Relaxed structures from a DFT study of the aqueous equilibrium [VO2(OH)2]⁻ + C2H5NO2 ⇌ [VO2(C2H4NO2)(OH)]⁻ + H2O; ligand, in any protonation state: glycinate

They can include metastable forms and fragments. Learned potentials proposed many of the starting structures.

A dissolved species (2 C, 5 H, 1 N, 5 O and 1 V atoms, charge -1, singlet), relaxed in B3LYP-D4 in a continuum of water:
14
pbc="F F F"
V -0.284 -1.219 -0.784
N -1.123 0.416 0.394
C -0.085 1.167 1.105
C 1.192 1.104 0.281
O 2.14 1.864 0.497
O 1.193 0.182 -0.626
H -1.622 1.025 -0.26
H -1.824 0.04 1.035
H 0.121 0.684 2.073
H -0.367 2.213 1.297
O 0.867 -1.958 -2.059
O -0.328 -2.269 0.457
O -1.674 -1.269 -1.634
H 1.794 -1.981 -1.776

A dissolved species (2 C, 5 H, 1 N, 5 O and 1 V atoms, charge -1, singlet), relaxed in B3LYP-D4 in a continuum of water:
14
pbc="F F F"
V 1.143 0.336 0.859
N 0.215 -1.131 -0.498
C -1.201 -0.836 -0.734
C -1.398 0.666 -0.612
O -0.433 1.281 -0.005
O -2.412 1.226 -1.038
H 0.347 -2.073 -0.127
H 0.739 -1.083 -1.375
H -1.813 -1.315 0.046
H -1.558 -1.19 -1.713
O 1.342 1.949 1.788
O 2.566 0.14 0.086
O 1.007 -0.694 2.108
H 1.456 2.723 1.214

A dissolved species (2 C, 5 H, 1 N, 5 O and 1 V atoms, charge -1, singlet), relaxed in B3LYP-D4 in a continuum of water:
14
pbc="F F F"
V 1.238 -1.142 1.43
N -1.339 -0.223 -0.668
C -0.443 0.873 -1.11
C 0.441 1.436 0
O 0.863 2.584 -0.113
O 0.719 0.67 1.008
H -0.787 -1.041 -0.265
H -2.003 0.096 0.05
H -1.048 1.681 -1.541
H 0.217 0.475 -1.896
O 0.262 -2.103 0.448
O 2.844 -1.349 1.078
O 0.931 -1.389 3.04
H -1.894 -0.57 -1.46

A dissolved species (2 C, 5 H, 1 N, 5 O and 1 V atoms, charge -1, singlet), relaxed in B3LYP-D4 in a continuum of water:
14
pbc="F F F"
V 1.076 -1.63 -0.661
N -0.069 0.876 1.225
C -0.635 1.245 -0.078
C -1.338 0.096 -0.797
O -2.445 0.251 -1.301
O -0.709 -1.056 -0.885
H 0.492 1.655 1.575
H -0.819 0.736 1.906
H -1.35 2.081 -0.017
H 0.189 1.559 -0.741
O 2.05 -0.636 -1.507
O 1.341 -1.46 1.105
O 1.271 -3.172 -1.135
H 0.946 -0.546 1.311

A dissolved species with 12 outer waters (2 C, 29 H, 1 N, 17 O and 1 V atoms, charge -1, singlet), relaxed in B3LYP-D4 in a continuum of water:
50
pbc="F F F"
V 0.61 -0.169 0.366
N -0.379 1.558 1.147
C 0.533 2.481 1.822
C 1.902 2.342 1.185
O 2.809 3.158 1.376
O 2.04 1.282 0.452
H -0.842 2.027 0.355
H -1.134 1.233 1.771
H 0.635 2.204 2.883
H 0.194 3.526 1.774
O 1.87 -1.021 -0.729
O 0.574 -1.012 1.742
O -0.738 -0.486 -0.536
H 2.808 -0.92 -0.461
O 1.695 -0.238 -3.359
H 1.808 -0.498 -2.411
H 0.841 0.246 -3.355
O -2.079 2.785 -1.102
H -2.696 2.092 -0.787
H -1.609 2.334 -1.833
O -3.317 0.411 -0.154
H -4.002 -0.127 -0.578
H -2.463 -0.042 -0.343
O -2.889 -2.054 3.471
H -2.262 -2.566 2.897
H -3.761 -2.436 3.295
O -0.995 -3.311 1.956
H -1.233 -3.385 1.001
H -0.371 -2.553 1.964
O -0.826 0.943 -2.898
H -0.858 0.37 -2.095
H -1.514 0.595 -3.486
O -1.447 -3.189 -0.795
H -1.374 -2.213 -0.733
H -0.551 -3.438 -1.133
O 1.163 -3.528 -1.649
H 1.157 -3.36 -2.619
H 1.457 -2.664 -1.269
O 4.41 -0.13 0.193
H 4.986 0.171 -0.526
H 3.754 0.59 0.311
O 1.198 -2.739 -4.345
H 1.351 -1.798 -4.066
H 0.311 -2.744 -4.734
O -2.817 0.592 2.593
H -3.142 0.52 1.67
H -2.825 -0.336 2.923
O 2.32 5.327 3.039
H 2.507 4.558 2.452
H 3.19 5.612 3.355

A dissolved species with 12 outer waters (2 C, 29 H, 1 N, 17 O and 1 V atoms, charge -1, singlet), relaxed in B3LYP-D4 in a continuum of water:
50
pbc="F F F"
V -0.511 0.577 -0.016
N -1.304 2.098 1.298
C -0.27 2.648 2.179
C 1.052 2.574 1.437
O 2.068 3.161 1.831
O 1.027 1.831 0.383
H -1.678 2.831 0.688
H -2.108 1.729 1.824
H -0.184 2.024 3.081
H -0.477 3.681 2.494
O 0.61 0.025 -1.358
O -0.549 -0.613 1.09
O -1.942 0.629 -0.846
H 1.575 0.012 -1.131
O 3.348 -2.063 1.127
H 2.443 -2.471 1.06
H 3.966 -2.784 0.936
O 4.2 2.246 0.267
H 3.481 2.595 0.848
H 4.976 2.172 0.842
O -1.678 -0.574 3.679
H -2.47 -0.055 3.425
H -1.201 -0.663 2.829
O 3.302 -0.148 -0.818
H 3.658 0.689 -0.435
H 3.365 -0.827 -0.099
O -4.147 -0.548 0.283
H -4.904 -0.281 -0.26
H -3.36 -0.171 -0.18
O 0.826 -3.038 0.934
H 0.693 -3.39 0.02
H 0.298 -2.212 0.974
O 0.883 -1.91 -3.249
H 1.857 -1.799 -3.349
H 0.648 -1.199 -2.603
O 3.63 -1.329 -3.265
H 3.616 -0.884 -2.382
H 4.231 -2.081 -3.159
O -3.719 2.76 -1.07
H -4.276 2.628 -0.289
H -3.087 2.009 -1.041
O 0.492 -4.05 -1.616
H 1.182 -4.702 -1.809
H 0.658 -3.303 -2.252
O -2.396 -0.391 -3.395
H -3.249 -0.004 -3.642
H -2.218 -0.029 -2.5
O -3.756 0.924 2.546
H -4.032 0.394 1.756
H -4.569 1.282 2.931
